Relaxed structures: amorphous SiO2/HfO2 with an oxide layer of 75% Y and 25% Zr

Each slab has the added oxide between SiO2 below and HfO2 above. Learned potentials melted, quenched and relaxed it. DFT then relaxed only its middle, for up to 12 steps.

A slab (Hf24O109Si24Y6Zr2), relaxed in r2SCAN:
165
Lattice="10.5 0 0 0 10.5 0 0 0 29" pbc="T T F"
O 4.816 9.271 5.127
O 5.303 1.534 5.254
O 7.318 10.379 5.339
O 2.946 6.941 5.351
O 1.127 8.597 5.441
O 5.71 4.229 5.555
Si 5.718 0.02 5.701
O 1.994 0.681 5.771
O 5.503 6.865 5.835
Si 4.252 7.87 5.843
O 0.053 6.23 5.918
Si 1.434 7.113 6.036
O 9.991 10.393 6.045
Si 5.011 2.874 6.136
O 3.381 3.003 6.102
O 7.854 5.862 6.053
O 0.699 2.908 6.211
O 8.59 2.023 6.328
Si 6.28 5.552 6.342
Si 1.025 9.971 6.27
Si 8.499 0.38 6.351
Si 2.096 2.129 6.527
Si 9.253 5.872 6.886
Si 9.8 2.844 7.058
O 5.594 0.103 7.324
O 3.852 8.416 7.31
O 9.397 4.352 7.424
O 5.571 2.79 7.68
O 1.685 7.072 7.656
O 1.512 9.627 7.8
O 8.112 10.235 7.794
O 6.005 5.307 7.943
O 2.183 1.842 8.131
O 9.069 6.907 8.149
Si 2.499 8.381 8.192
O 10.091 1.973 8.395
Si 6.66 10.375 8.506
Si 5.738 3.947 8.819
O 6.329 8.849 9.1
Si 1.034 2.147 9.216
O 4.312 3.836 9.629
O 6.42 0.867 9.719
Si 9.412 7.485 9.667
O 9.759 9.13 9.715
O 2.63 8.253 9.774
O 1.607 3.575 9.881
O 6.899 3.628 9.901
O 0.802 0.972 10.283
O 0.054 6.705 10.462
O 8.027 7.368 10.517
Si 6.586 8.095 10.515
O 3.416 0.041 10.718
Si 3.066 3.876 10.656
Si 10.382 10.211 10.739
O 5.496 6.905 10.806
Si 2.596 9.238 11.078
Zr 5.274 0.395 11.351
O 3.446 5.387 11.383
Si 6.859 3.316 11.509
O 1.024 9.371 11.585
O 9.257 0.395 11.7
O 6.425 9.233 11.662
O 2.941 2.908 11.919
Si 5.016 5.858 11.943
O 8.386 2.967 12.04
Y 1.494 6.668 11.992
O 6.026 2.075 12.108
O 6.112 4.649 12.096
O 3.105 8.235 12.227
Si 9.109 1.66 12.716
O 1.226 5.035 13.201
O 4.719 10.397 13.267
O 0.053 2.112 13.35
O 4.957 6.456 13.438
Hf 1.719 3.228 13.51
O 8.416 1.107 14.092
Y 4.156 8.45 14.118
Y 6.464 0.063 14.421
O 3.117 2.333 14.544
O 6.394 8.453 14.785
O 2.239 7.377 14.924
Y 6.302 6.423 15.369
O 5.79 1.762 15.533
Y 9.896 1.885 15.689
O 0.897 3.486 15.704
O 5.424 4.36 15.684
O 8.002 3.571 15.83
Hf 3.113 1.192 16.036
Si 6.438 3.133 15.959
O 4.291 10.007 15.958
O 1.249 0.426 16.126
Si 2.832 7.036 16.341
O 4.451 7.019 16.292
O 2.974 2.828 17.427
O 2.52 5.712 17.361
O 2.482 8.207 17.457
Hf 1.036 4.119 17.586
O 6.682 5.7 17.644
O 9.645 0.427 17.653
O 9.792 2.981 17.662
O 6.422 3.075 17.668
O 6.552 8.327 17.727
O 9.87 8.399 17.734
O 6.516 0.317 17.81
Y 4.574 4.419 17.788
O 9.926 5.507 17.755
Zr 4.825 9.561 17.908
Hf 1.005 9.707 17.901
O 2.972 0.226 18.038
Hf 8.209 4.302 18.064
Hf 8.157 9.488 18.251
Hf 6.35 1.714 19.304
Hf 9.862 1.713 19.3
Hf 2.944 1.769 19.319
O 1.175 2.852 19.262
Hf 6.384 6.929 19.251
Hf 9.958 6.929 19.264
Hf 2.742 6.983 19.33
O 4.529 8.075 19.276
O 4.632 2.844 19.455
O 8.118 2.854 19.527
O 1.135 8.169 19.539
O 0.977 0.322 19.645
O 4.615 5.63 19.647
O 8.176 8.047 19.64
O 4.769 0.299 19.732
O 8.162 5.545 19.731
O 1.204 5.592 19.705
O 8.185 0.31 19.791
O 2.9 1.472 21.39
O 6.396 1.468 21.392
O 9.9 1.467 21.396
O 2.902 6.722 21.398
O 6.398 6.718 21.401
O 9.897 6.718 21.401
O 2.895 4.195 21.593
O 6.396 4.194 21.592
O 9.901 4.191 21.592
O 2.896 9.446 21.596
O 6.398 9.441 21.591
O 9.897 9.442 21.587
Hf 1.146 0.058 21.877
Hf 4.649 0.056 21.878
Hf 8.147 0.057 21.878
Hf 1.147 5.306 21.885
Hf 4.646 5.308 21.886
Hf 8.149 5.308 21.883
Hf 2.897 2.719 22.978
Hf 6.396 2.721 22.976
Hf 9.898 2.721 22.979
Hf 2.897 7.972 22.982
Hf 6.398 7.97 22.983
Hf 9.898 7.974 22.98
O 8.14 1.429 23.348
O 1.155 1.426 23.351
O 4.649 1.426 23.35
O 1.145 3.866 23.411
O 4.643 3.866 23.406
O 8.149 3.868 23.403
O 1.154 6.678 23.354
O 4.648 6.675 23.36
O 8.149 6.678 23.356
O 1.143 9.119 23.405
O 4.649 9.116 23.404
O 8.148 9.119 23.404

A slab (Hf24O109Si24Y6Zr2), relaxed in r2SCAN:
165
Lattice="10.5 0 0 0 10.5 0 0 0 29" pbc="T T F"
O 3.835 1.949 5.153
O 5.42 7.312 5.152
O 4.566 9.791 5.235
O 7.179 9.641 5.313
O 4.214 4.76 5.4
O 2.009 0.063 5.587
O 0.617 8.298 5.644
O 9.753 10.49 5.645
O 2.869 7.014 5.691
Si 5.799 8.831 5.718
Si 3.579 0.453 5.796
O 0.619 5.64 5.779
Si 4.319 6.324 5.895
O 7.817 1.751 6.002
Si 3.627 3.347 5.999
Si 8.202 0.136 6.125
Si 0.658 9.84 6.141
O 2.006 3.444 6.177
Si 1.352 7.005 6.239
O 9.778 3.491 6.287
Si 0.667 4.243 6.609
Si 8.435 2.931 6.987
O 5.976 8.555 7.311
O 3.978 0.544 7.374
O 4.425 3.103 7.395
O 7.401 4.099 7.51
O 4.625 6.351 7.498
O 8.092 10.269 7.72
O 0.725 9.852 7.75
O 1.272 7.04 7.873
Si 4.677 1.736 8.233
O 0.771 4.534 8.208
Si 5.634 7.336 8.324
O 8.822 2.155 8.354
O 6.238 1.427 8.557
Si 7.788 0.97 8.768
O 6.863 6.361 8.774
Si 7.091 4.766 8.989
Si 1.019 5.925 9.016
Si 1.135 9.723 9.31
O 4.998 8.058 9.607
O 4.015 1.83 9.695
O 5.796 4.073 9.652
O 2.242 8.556 9.686
O 1.831 0.575 9.835
O 2.385 5.783 9.852
O 10.297 6.396 9.953
O 8.32 4.753 10.052
O 10.283 9.52 10.182
O 7.985 0.416 10.288
Si 3.666 8.476 10.444
Si 3.174 0.886 10.684
Si 9.078 5.906 10.932
O 3.967 9.963 10.987
Si 9.39 10.497 11.109
O 10.075 1.439 11.337
Si 5.402 4.026 11.266
Si 2.94 5.772 11.363
O 8.168 7.174 11.45
O 3.81 4.433 11.504
O 3.801 7.244 11.557
O 5.839 2.628 11.878
O 6.075 5.364 11.86
O 2.977 1.526 12.107
Zr 6.272 7.299 12.23
O 9.725 5.228 12.255
O 1.773 5.984 12.402
O 1.011 3.242 12.524
O 8.906 9.983 12.536
Y 6.877 0.917 12.648
Si 10.335 2.108 12.8
O 6.39 9.23 12.985
Si 2.135 2.255 13.298
Si 0.435 5.691 13.258
O 8.891 2.377 13.491
O 0.88 1.228 13.734
O 6.859 6.811 13.992
O 10.438 7.082 13.98
Y 8.639 8.252 13.972
O 3.127 2.776 14.385
O 6.383 1.408 14.65
O 0.806 4.839 14.563
Hf 8.218 2.716 15.421
Y 4.807 2.779 15.677
O 6.719 4.045 15.656
Y 5.884 6.153 15.89
O 7.841 8.563 15.936
Y 6.147 10.018 15.883
Zr 0.661 6.164 16.056
O 1.885 7.675 16.232
O 4.836 8.173 16.229
O 8.383 0.944 16.333
O 9.496 3.719 16.435
O 4.125 4.932 16.402
O 4.412 0.69 16.593
O 9.344 6.61 16.679
Hf 3.328 8.203 17.49
O 1.505 5.593 17.88
O 6.877 6.36 17.893
Hf 8.335 7.991 17.871
O 2.026 9.988 17.92
O 4.696 2.864 17.957
O 7.01 9.847 18.028
O 2.215 2.748 18.137
Y 8.572 4.74 18.098
O 7.5 2.7 18.213
Hf 3.386 4.56 18.235
Hf 8.474 0.864 18.303
Hf 3.48 1.026 18.325
O 9.578 9.465 18.518
O 4.093 6.644 18.613
O 4.278 9.454 18.829
O 10.199 1.288 19.217
O 9.405 6.786 19.167
O 10.107 4.276 19.544
Hf 0.838 9.883 19.479
Hf 6.007 2.862 19.58
Hf 0.922 2.813 19.669
Hf 0.673 6.128 19.676
Hf 5.859 6.209 19.676
Hf 5.936 9.901 19.736
O 4.843 1.179 19.83
O 4.747 4.503 19.786
O 1.603 8.011 19.949
O 6.899 8.034 20.044
O 2.072 0.979 20.141
O 7.352 0.964 20.123
O 7.213 4.645 20.079
O 2.101 4.556 20.169
O 0.819 2.774 21.781
O 6.065 2.789 21.779
O 0.823 6.277 21.782
O 6.068 6.279 21.78
O 0.816 9.782 21.775
O 6.067 9.777 21.772
O 3.344 2.784 21.979
O 8.593 2.783 21.974
O 3.346 6.281 21.975
O 8.598 6.277 21.969
O 3.344 9.782 21.968
O 8.59 9.779 21.979
Hf 2.228 1.031 22.261
Hf 7.481 1.031 22.261
Hf 2.231 4.532 22.267
Hf 7.477 4.532 22.264
Hf 2.231 8.032 22.259
Hf 7.48 8.026 22.261
Hf 4.814 2.783 23.365
Hf 10.065 2.779 23.363
Hf 4.816 6.282 23.365
Hf 10.064 6.277 23.362
Hf 4.814 9.781 23.356
Hf 10.067 9.778 23.36
O 0.858 1.026 23.735
O 6.107 1.033 23.728
O 0.857 4.527 23.737
O 6.108 4.534 23.739
O 0.858 8.034 23.729
O 6.108 8.032 23.732
O 3.667 1.03 23.787
O 8.918 1.032 23.788
O 3.667 4.535 23.796
O 8.916 4.532 23.791
O 3.667 8.035 23.786
O 8.918 8.024 23.788

A slab (Hf24O109Si24Y6Zr2), relaxed in r2SCAN:
165
Lattice="10.5 0 0 0 10.5 0 0 0 29" pbc="T T F"
O 3.696 0.195 5.101
O 1.957 2.213 5.139
O 0.95 10.071 5.188
O 6.264 9.827 5.301
O 7.103 7.134 5.474
O 8.821 9.131 5.484
Si 2.177 0.62 5.561
O 6.562 4.452 5.569
O 9.173 5.46 5.565
O 1.336 4.87 5.655
O 0.394 7.495 5.816
O 3.919 3.954 5.914
Si 7.304 8.705 5.929
Si 5.102 0.3 5.957
Si 2.313 3.588 6.005
Si 7.601 5.665 6.011
Si 10.387 9.056 5.972
O 5.554 1.892 6.077
Si 0.138 5.901 6.166
Si 5.445 3.518 6.372
O 2.238 0.575 7.17
O 4.855 10.169 7.442
O 6.982 8.707 7.543
O 10.259 9.547 7.515
O 2.057 3.175 7.553
O 7.612 5.646 7.634
O 0.058 5.784 7.78
O 5.776 3.847 7.961
Si 1.889 1.726 8.237
O 4.657 7.613 8.347
Si 5.565 8.991 8.307
O 0.335 1.472 8.633
Si 6.919 4.729 8.765
Si 10.296 10.442 8.843
O 3.035 1.442 9.309
Si 0.356 5.563 9.402
O 8.855 0.295 9.507
O 3.701 5.334 9.478
O 7.659 3.643 9.639
O 6.195 5.84 9.736
Si 4.744 6.592 9.655
O 5.871 9.618 9.774
O 1.366 4.299 9.852
O 1.007 6.874 10.003
O 0.737 9.796 10.045
O 9.536 5.178 10.322
Si 2.822 4.487 10.521
Si 3.188 1.571 10.886
Si 8.586 4.008 10.911
O 4.285 7.463 10.91
Si 8.734 1.062 10.952
Si 5.919 0.009 11.105
O 3.493 3.138 11.136
O 7.129 1.085 11.176
O 9.283 2.58 11.192
O 4.476 0.729 11.397
Y 2.252 7.607 11.511
O 1.792 1.157 11.561
Si 0.782 10.373 11.617
O 2.766 5.326 11.941
O 9.726 0.228 11.95
O 7.694 4.496 12.191
O 6.246 9.582 12.389
O 1.457 9.295 12.586
O 5.316 5.598 13.128
Si 3.674 5.598 13.301
Si 6.554 4.471 13.361
O 5.786 3.061 13.518
O 2.965 6.995 13.692
Si 5.95 9.625 13.948
O 2.237 1.923 14.141
O 4.788 0.248 14.421
Zr 4.124 2.342 14.438
O 3.458 4.437 14.445
O 5.286 8.233 14.363
O 10.13 1.045 14.805
O 7.224 5.007 14.762
O 7.113 9.994 15.01
Y 3.131 8.833 15.081
Si 1.161 1.315 15.227
Y 5.897 6.636 15.654
O 1.758 10.376 15.699
O 0.442 5.934 15.76
Y 8.948 0.072 16.199
Y 2.257 5.139 16.245
Y 9.038 5.384 16.209
O 3.767 6.84 16.323
O 4.427 2.12 16.366
O 1.036 2.549 16.356
O 7.815 7.221 16.41
Zr 5.739 0.36 16.518
O 7.441 1.633 16.577
O 4.468 9.293 16.836
O 6.838 9.61 17.847
O 9.187 3.843 17.924
O 9.538 9.048 18.04
O 5.908 3.842 18.131
O 2.529 3.865 18.088
O 9.531 1.226 18.159
O 2.163 6.434 18.23
O 5.865 6.78 18.168
Hf 3.918 7.753 18.227
O 2.217 8.94 18.241
O 9.459 6.468 18.28
O 2.439 1.307 18.352
O 5.743 1.276 18.423
Hf 0.721 2.47 18.356
Hf 7.593 2.545 18.404
Hf 7.75 7.815 18.392
Hf 4.132 2.575 18.573
Hf 0.602 7.807 18.705
O 4.342 9.269 19.641
Hf 5.892 5.219 19.686
O 0.604 3.983 19.761
Hf 2.395 5.125 19.78
Hf 9.333 5.062 19.757
Hf 6.075 10.302 19.791
Hf 2.465 10.384 19.75
Hf 9.45 10.402 19.76
O 4.169 4.021 20.018
O 7.618 3.998 19.979
O 7.716 1.275 20.104
O 4.066 6.547 20.075
O 7.628 6.513 20.112
O 0.615 9.222 20.126
O 7.77 9.161 20.082
O 0.648 1.258 20.168
O 4.09 1.281 20.257
O 0.636 6.494 20.264
O 2.394 0.13 21.859
O 5.899 0.13 21.859
O 9.397 0.129 21.86
O 2.402 5.381 21.859
O 5.903 5.38 21.855
O 9.399 5.379 21.858
O 2.402 2.657 22.059
O 5.904 2.659 22.056
O 9.402 2.658 22.057
O 2.401 7.909 22.053
O 5.9 7.908 22.05
O 9.402 7.907 22.053
Hf 0.651 1.546 22.345
Hf 4.154 1.547 22.343
Hf 7.652 1.545 22.345
Hf 0.652 6.796 22.34
Hf 4.151 6.796 22.339
Hf 7.651 6.796 22.338
Hf 2.403 4.131 23.445
Hf 5.904 4.135 23.443
Hf 9.402 4.131 23.445
Hf 2.4 9.383 23.444
Hf 5.9 9.38 23.442
Hf 9.399 9.382 23.443
O 0.648 0.177 23.817
O 4.148 0.178 23.815
O 7.649 0.178 23.82
O 0.652 5.427 23.814
O 4.154 5.428 23.812
O 7.651 5.431 23.816
O 0.651 2.985 23.873
O 4.155 2.988 23.87
O 7.652 2.989 23.87
O 0.65 8.236 23.866
O 4.151 8.236 23.866
O 7.649 8.237 23.863

A slab (Hf24O109Si24Y6Zr2), relaxed in r2SCAN:
165
Lattice="10.5 0 0 0 10.5 0 0 0 29" pbc="T T F"
O 8.274 3.358 5.136
O 6.327 1.685 5.218
O 5.627 4.313 5.452
O 10.084 5.055 5.546
O 4.597 10.316 5.578
O 1.891 0.118 5.677
Si 6.782 3.162 5.708
O 0.167 2.249 5.851
Si 9.652 3.538 5.992
O 1.067 7.062 5.998
O 9.02 7.674 6.018
O 9.786 10.264 5.978
Si 5.993 0.391 6.146
O 7.184 9.766 6.08
O 3.271 8.268 6.218
O 3.303 5.57 6.293
Si 3.222 9.884 6.298
Si 0.534 0.724 6.38
Si 10.114 6.482 6.356
Si 8.67 9.215 6.508
Si 4.653 4.762 6.718
Si 2.508 6.942 6.71
O 6.888 3.154 7.336
O 4.352 3.371 7.554
O 9.363 3.619 7.576
O 5.704 0.952 7.669
O 5.41 5.811 7.683
O 3.261 10.345 7.85
O 9.987 6.098 7.948
O 0.81 0.624 8.01
Si 5.638 2.513 8.143
O 8.748 9.251 8.13
O 2.224 7.022 8.303
Si 9.175 4.836 8.614
O 6.569 7.898 8.628
Si 2.168 0.381 8.899
O 7.698 5.417 8.878
Si 6.348 6.304 8.883
Si 7.639 8.963 9.272
O 2.564 1.903 9.412
O 5.774 2.36 9.722
O 2.613 4.672 9.677
O 7.157 10.457 9.73
Si 2.414 6.311 9.799
O 9.816 4.596 10.029
O 1.716 9.94 10.159
O 5.802 5.823 10.302
Si 5.877 0.852 10.353
Si 2.401 3.199 10.389
O 3.661 7.142 10.426
O 4.577 10.458 10.485
O 8.247 8.375 10.696
O 1.321 6.489 11.031
O 0.978 3.088 11.142
O 8.954 2.418 11.311
Si 9.958 3.622 11.291
Si 4.911 6.654 11.341
O 3.418 2.984 11.648
O 5.839 8.004 11.654
Si 1.561 10.03 11.759
Y 8.483 0.48 11.934
O 6.392 1.02 11.887
Si 7.43 7.988 12.114
O 0.191 0.151 12.319
O 2.708 0.484 12.42
O 1.813 8.607 12.532
O 9.815 4.561 12.629
O 4.557 5.848 12.627
Si 1.283 7.031 12.573
Y 4.906 10.099 12.638
O 7.797 6.503 12.672
Si 3.068 2.059 12.93
O 10.221 7.094 13.068
O 7.612 9.219 13.112
Si 9.156 5.87 13.339
O 4.385 1.679 13.746
O 1.8 2.514 13.826
O 2.025 6.413 13.883
O 8.801 1.025 14.113
O 4.852 8.488 14.118
Zr 0.287 1.034 14.336
Y 4.717 6.053 14.705
O 6.356 4.05 14.801
O 8.961 5.432 14.882
O 3.509 4.328 15.419
Y 1.418 4.466 15.396
O 0.035 9.88 15.361
Y 1.765 8.338 15.451
Y 4.98 2.667 15.62
O 3.074 10.132 15.646
O 6.138 0.603 15.662
O 0.059 2.457 15.725
Zr 8.138 10.344 15.689
Hf 4.893 9.437 15.807
O 7.032 8.743 16.034
Hf 7.516 4.721 16.169
O 6.455 6.33 16.278
O 3.748 7.485 16.251
O 0.727 6.581 16.488
O 8.749 0.821 17.331
O 5.832 3.804 17.432
O 1.412 3.527 17.545
O 8.81 3.687 17.58
Hf 10.237 2.272 17.675
O 8.924 8.748 17.734
Hf 7.04 7.67 17.76
O 5.238 8.969 17.85
O 1.805 8.516 17.911
Hf 10.45 7.355 18.131
O 8.483 6.247 18.158
Hf 3.748 7.43 18.234
O 3.148 5.625 18.621
O 5.552 6.487 18.777
O 0.26 0.667 18.926
O 3.546 0.558 19.038
Hf 5.237 4.516 19.159
Hf 8.756 10.137 19.222
Hf 1.812 4.353 19.291
O 0.262 5.799 19.339
Hf 1.875 9.998 19.338
O 7.022 0.718 19.35
Hf 8.893 4.67 19.358
Hf 5.342 10.24 19.442
O 10.419 3.278 19.729
O 7.131 8.689 19.709
O 3.588 3.424 19.825
O 7.069 3.885 19.837
O 0.022 8.712 19.821
O 3.552 8.622 19.875
O 1.806 9.874 21.447
O 5.307 9.878 21.449
O 8.797 9.878 21.449
O 1.806 4.625 21.452
O 5.307 4.629 21.453
O 8.799 4.63 21.454
O 1.809 2.099 21.643
O 5.311 2.101 21.649
O 8.809 2.102 21.646
O 1.808 7.348 21.645
O 5.309 7.35 21.649
O 8.807 7.351 21.647
Hf 0.059 3.214 21.935
Hf 3.559 3.214 21.934
Hf 7.059 3.219 21.938
Hf 0.059 8.462 21.931
Hf 3.56 8.463 21.932
Hf 7.058 8.468 21.935
Hf 1.809 0.627 23.03
Hf 5.31 0.628 23.034
Hf 8.808 0.629 23.033
Hf 1.809 5.877 23.035
Hf 5.31 5.878 23.038
Hf 8.807 5.88 23.038
O 0.057 4.584 23.406
O 3.559 4.583 23.408
O 7.056 4.585 23.416
O 0.056 9.833 23.4
O 3.558 9.832 23.403
O 7.057 9.834 23.41
O 0.06 1.774 23.459
O 3.558 1.773 23.46
O 7.06 1.776 23.461
O 0.059 7.026 23.46
O 3.558 7.026 23.462
O 7.06 7.027 23.463

A slab (Hf24O109Si24Y6Zr2), relaxed in r2SCAN:
165
Lattice="10.5 0 0 0 10.5 0 0 0 30" pbc="T T F"
O 10.432 10.447 5.459
O 2.629 0.649 5.56
O 0.204 5.222 5.557
O 7.85 9.579 5.582
O 0.784 2.546 5.738
O 2.8 4.302 5.677
O 8.093 5.905 5.748
O 5.471 4.987 5.789
O 6.049 7.687 5.942
O 9.876 7.841 5.911
Si 1.084 0.961 6.041
O 5.212 10.276 5.956
Si 1.238 4.073 6.138
Si 9.383 9.387 6.152
O 4.524 2.376 6.272
Si 6.55 6.152 6.255
Si 9.622 6.257 6.258
Si 6.425 9.243 6.34
Si 4.026 0.804 6.429
Si 4.257 4.004 6.372
O 1.032 0.646 7.628
O 1.184 4.244 7.75
O 6.723 6.075 7.85
O 9.28 9.691 7.758
O 4.113 4.438 7.929
O 9.85 6.064 7.876
O 6.734 9.429 7.942
O 3.598 0.367 7.962
Si 8.024 10.09 8.706
Si 2.177 0.593 8.751
O 7.815 1.216 8.796
Si 0.467 5.274 8.77
O 5.628 2.714 9.076
Si 4.774 4.062 9.352
Si 6.611 6.395 9.411
O 1.668 5.994 9.612
O 2 9.633 9.553
O 1.846 1.732 9.845
Si 6.987 2.164 9.839
O 10.133 4.547 9.889
O 5.671 7.635 9.925
O 5.829 5.112 9.991
O 8.073 6.752 10.007
O 8.086 9.439 10.179
O 7.918 3.388 10.318
O 3.5 4.118 10.348
O 10.338 8.082 10.26
Si 8.769 8.052 10.685
Si 0.974 9.194 10.733
Si 2.619 5.395 10.807
Si 9.308 3.812 11.048
O 0.27 0.079 11.195
O 6.581 1.342 11.188
O 3.548 6.666 11.199
Si 0.979 1.562 11.263
Si 4.905 7.489 11.341
O 10.173 2.501 11.403
O 1.823 4.956 12.141
O 1.553 8.472 12.053
O 4.736 8.88 12.133
O 9.241 4.838 12.294
O 8.674 8.022 12.294
O 5.889 6.644 12.402
O 1.974 1.752 12.477
O 4.8 2.827 12.539
Si 6.204 2.099 12.611
Y 0.273 6.475 12.723
O 7.428 2.914 13.209
Y 6.912 9.074 13.227
Y 2.986 3.264 13.587
Y 2.999 8.824 13.637
O 6.058 0.745 13.656
Si 5.663 6.348 13.99
O 2.089 6.995 14.179
Y 8.488 4.272 14.446
O 4.619 5.218 14.478
O 5.296 7.853 14.61
O 3.824 0.148 14.748
O 10.295 5.594 14.655
O 7.083 6.057 14.715
Si 5.204 1.025 15.063
O 7.898 8.88 15.094
O 1.76 1.787 15.19
O 4.658 2.538 15.259
O 1.561 9.683 15.471
O 2.202 4.236 15.723
Hf 1.4 6.12 15.738
Si 2.493 0.46 15.752
O 9.55 3.005 16.136
O 6.105 0.463 16.23
O 7.05 3.582 16.172
Hf 5.258 4.277 16.229
Hf 6.649 7.717 16.38
Y 9.653 9.387 16.443
Zr 0.912 2.917 16.674
O 0.301 7.523 16.695
O 3.273 0.826 17.118
O 6.103 5.966 17.244
O 2.489 6.314 17.48
O 8.116 8.218 17.614
O 5.46 8.724 17.599
Hf 8.12 2.718 17.734
O 8.49 0.641 17.833
O 0.945 1.354 17.945
O 4.57 4.124 18.128
Hf 6.308 0.258 18.229
O 0.794 4.432 18.196
Hf 1.183 7.699 18.528
O 6.422 2.187 18.569
O 10.293 9.259 18.572
O 8.015 4.567 18.726
O 2.811 8.762 18.719
Zr 2.875 4.976 18.956
Hf 2.824 1.018 19.062
Hf 6.11 5.24 19.265
O 4.572 0.129 19.38
O 9.491 2.669 19.352
O 4.444 6.411 19.438
O 9.847 6.733 19.409
Hf 4.627 8.466 19.434
Hf 10.131 0.723 19.533
Hf 9.881 4.722 19.585
Hf 8.576 8.348 19.566
O 6.757 9.441 19.743
O 2.53 2.947 19.77
O 1.78 6.346 19.945
O 7.23 6.733 20.103
O 1.503 10.425 20.063
O 8.921 10.104 20.549
O 0.338 4.663 21.437
O 5.66 4.944 21.394
O 5.43 8.344 21.398
O 0.306 1.436 21.55
O 0.407 8.187 21.637
O 2.889 8.279 21.646
O 5.701 1.313 21.703
O 2.967 4.817 21.705
O 2.907 1.161 21.791
Hf 2.067 3.025 21.932
Hf 6.893 9.974 21.939
O 8.162 4.517 21.995
Hf 1.86 6.479 21.951
Hf 1.778 9.975 22.015
Hf 7.103 6.344 22.122
O 8.137 8.369 22.166
O 8.212 0.885 22.591
Hf 7.014 2.822 23.081
Hf 4.377 8.252 23.06
Hf 9.74 4.703 23.179
Hf 4.496 4.953 23.214
Hf 9.799 8.044 23.216
Hf 4.428 1.065 23.312
Hf 9.973 1.365 23.312
O 3.653 3.03 23.383
O 0.737 3.028 23.458
O 0.546 6.455 23.52
O 3.233 6.57 23.549
O 5.725 6.781 23.496
O 5.672 9.789 23.508
O 8.606 6.395 23.639
O 3.122 9.912 23.622
O 0.145 9.94 23.665
O 8.824 2.975 24.02
O 6.185 4.308 24
O 5.954 1.756 24.32

A slab (Hf24O109Si24Y6Zr2), relaxed in r2SCAN:
165
Lattice="10.5 0 0 0 10.5 0 0 0 29" pbc="T T F"
O 8.019 7.15 5.052
O 6.321 9.27 5.157
O 5.318 6.712 5.304
O 4.869 4.063 5.445
O 8.17 0.663 5.507
Si 6.573 7.713 5.63
O 5.598 1.404 5.679
O 0.346 6.641 5.699
Si 6.651 0.181 5.944
O 3.066 2.214 5.857
Si 4.449 5.534 6.045
O 2.818 5.676 5.95
O 0.367 1.914 6.095
Si 9.285 6.987 6.09
Si 4.62 2.615 6.177
O 8.524 3.012 6.276
Si 9.27 1.555 6.372
O 1.88 10.378 6.422
Si 1.857 1.486 6.654
Si 1.638 6.504 6.701
O 9.398 8.479 6.743
O 8.886 5.684 6.973
O 2.342 7.92 7.021
O 6.735 7.722 7.25
Si 8.494 4.187 7.389
O 6.513 10.289 7.542
O 4.791 5.529 7.64
O 9.37 0.597 7.696
Si 1.972 9.331 7.656
O 4.869 2.918 7.779
Si 9.541 9.507 7.999
O 7.057 4.287 8.089
O 2.27 1.735 8.242
O 1.124 5.967 8.168
O 9.59 3.572 8.417
Si 5.484 4.293 8.434
Si 6.81 8.898 8.36
O 0.569 9.319 8.492
O 3.149 9.835 8.648
O 8.339 8.991 8.961
Si 3.058 0.785 9.346
O 5.907 9.08 9.703
O 4.607 1.027 9.807
Si 0.758 6.163 9.775
Si 9.53 3.686 10.037
O 5.158 4.33 9.97
O 9.9 5.274 10.21
O 8.016 3.315 10.507
O 0.338 7.481 10.542
O 1.993 5.508 10.65
Si 5.607 10.485 10.566
O 2.251 0.689 10.714
O 6.982 0.875 10.779
O 0.12 2.799 10.785
Si 4.696 3.889 11.425
Si 7.253 2.292 11.502
O 3.104 3.364 11.583
Zr 1.196 1.673 11.987
O 5.807 2.913 12.018
Si 2.677 4.959 11.98
O 5.179 9.929 12.007
O 4.282 5.318 12.15
Y 9.581 6.677 12.2
O 7.206 6.34 12.288
O 10.498 0.231 12.569
O 8.619 8.761 12.594
O 9.408 4.597 12.809
Y 6.415 8.418 12.841
O 8.137 2.199 12.851
O 1.89 5.234 13.357
Si 9.856 9.517 13.361
Si 8.667 3.521 13.699
O 1.899 2.127 13.772
Si 7.088 5.837 13.829
O 0.374 8.327 13.853
O 7.19 4.25 14.236
O 8.433 6.59 14.441
O 5.763 6.505 14.453
O 9.225 9.978 14.819
O 6.606 9.199 14.873
O 9.441 2.978 14.956
Si 2.365 5.149 14.958
O 3.643 4.138 15.123
O 2.691 6.637 15.465
O 6.588 1.51 15.586
Zr 8.58 8.148 15.626
Hf 1.969 2.417 15.667
O 3.853 8.995 15.701
Y 1.677 8.592 15.804
Hf 5.307 10.444 15.768
Y 5.517 3.37 15.918
O 1.293 4.397 15.912
Y 8.766 1.291 15.991
O 3.764 1.361 16.02
O 0.635 1.068 16.206
Y 4.77 7.1 16.343
O 10.266 7.601 16.614
O 7.186 7.472 16.783
O 5.84 4.938 17.528
O 9.368 2.448 17.801
O 5.389 10.22 17.756
O 9.303 10.224 17.791
O 2.15 2.414 17.924
O 5.142 2.494 17.87
O 2.047 10.22 17.968
O 2.125 7.468 18.064
O 9.002 5.378 18.197
Hf 0.334 6.407 18.193
Hf 0.366 1.148 18.277
Hf 3.785 1.074 18.304
Hf 7.117 6.258 18.4
O 5.22 7.429 18.549
Hf 9.028 3.593 19.41
Hf 5.56 3.626 19.487
O 0.021 7.829 19.487
O 7.563 7.911 19.474
Hf 1.929 8.911 19.455
Hf 5.744 9.078 19.476
Hf 8.989 9.293 19.528
O 7.322 2.679 19.593
Hf 2.195 3.587 19.655
O 0.701 5.074 19.711
O 0.347 2.51 19.837
O 3.8 2.234 19.947
O 3.787 4.851 19.935
O 3.816 9.944 19.875
O 7.123 5.11 20.044
O 0.374 10.299 19.969
O 7.31 10.335 20.02
O 2.077 3.835 21.645
O 5.573 3.837 21.647
O 9.082 3.839 21.647
O 2.073 9.086 21.64
O 5.582 9.088 21.641
O 9.077 9.089 21.64
O 2.081 1.115 21.828
O 5.576 1.115 21.833
O 9.079 1.114 21.833
O 2.078 6.361 21.838
O 5.577 6.363 21.835
O 9.076 6.364 21.836
Hf 0.327 5.245 22.13
Hf 3.827 5.244 22.13
Hf 7.326 5.247 22.127
Hf 0.329 10.495 22.12
Hf 3.827 10.497 22.119
Hf 7.327 10.498 22.121
Hf 2.08 2.579 23.226
Hf 5.576 2.58 23.228
Hf 9.08 2.58 23.226
Hf 2.077 7.83 23.224
Hf 5.578 7.832 23.224
Hf 9.077 7.835 23.225
O 0.331 1.43 23.646
O 7.327 1.433 23.649
O 0.332 3.873 23.604
O 3.823 3.871 23.604
O 7.328 3.873 23.598
O 0.326 9.125 23.595
O 3.825 9.121 23.587
O 7.329 9.127 23.596
O 3.827 1.427 23.653
O 0.325 6.683 23.653
O 3.83 6.681 23.656
O 7.326 6.684 23.653
